Relaxed crystal structures

SrHfN2 (P4/nmm), relaxed in HSE06:
{"group": "P4/nmm", "origin": 2, "cell": {"a": 4.02, "c": 8.247}, "sites": [["Sr", "2c", 0.25, 0.25, 0.359], ["Hf", "2c", 0.25, 0.25, 0.9065], ["N", "2a", 0.75, 0.25, 0], ["N", "2c", 0.25, 0.25, 0.665]]}

HfSnN2 (P4/nmm), relaxed in HSE06:
{"group": "P4/nmm", "origin": 2, "cell": {"a": 3.943, "c": 7.896}, "sites": [["Sn", "2c", 0.25, 0.25, 0.3687], ["Hf", "2c", 0.25, 0.25, 0.8956], ["N", "2a", 0.75, 0.25, 0], ["N", "2c", 0.25, 0.25, 0.6311]]}

Ba2HfTiN4 (P4mm), relaxed in HSE06:
{"group": "P4mm", "cell": {"a": 4.039, "c": 8.259}, "sites": [["Hf", "1a", 0, 0, 0.903], ["N", "1a", 0, 0, 0.6618], ["Ba", "1a", 0, 0, 0.3113], ["Ti", "1b", 0.5, 0.5, 0.0705], ["N", "1b", 0.5, 0.5, 0.2871], ["Ba", "1b", 0.5, 0.5, 0.6299], ["N", "2c", 0.5, 0, -0.0029]]}

KHf2N3 (I4/mmm), relaxed in HSE06:
{"group": "I4/mmm", "cell": {"a": 4.093, "c": 10.972}, "sites": [["K", "2b", 0, 0, 0.5], ["Hf", "4e", 0, 0, 0.1817], ["N", "2a", 0, 0, 0], ["N", "4d", 0, 0.5, 0.25]]}

KHfTiN3 (I4mm), relaxed in r2SCAN:
{"group": "I4mm", "cell": {"a": 4, "c": 10.523}, "sites": [["K", "2a", 0, 0, 0.51], ["Hf", "2a", 0, 0, 0.2015], ["Ti", "2a", 0, 0, 0.8355], ["N", "2a", 0, 0, 0.0083], ["N", "4b", 0, 0.5, 0.2733]]}

KHfTiN3 (Cmcm), relaxed in HSE06:
{"group": "Cmcm", "cell": {"a": 5.638, "b": 10.528, "c": 5.642}, "sites": [["K", "4c", 0, 0.253, 0.25], ["Hf", "4c", 0, 0.9291, 0.25], ["Ti", "4c", 0, 0.564, 0.25], ["N", "4c", 0, 0.7365, 0.25], ["N", "8e", 0.2564, 0, 0]]}

RbHf2N3 (I4/mmm), relaxed in HSE06:
{"group": "I4/mmm", "cell": {"a": 4.139, "c": 10.929}, "sites": [["Rb", "2b", 0, 0, 0.5], ["Hf", "4e", 0, 0, 0.1826], ["N", "2a", 0, 0, 0], ["N", "4d", 0, 0.5, 0.25]]}
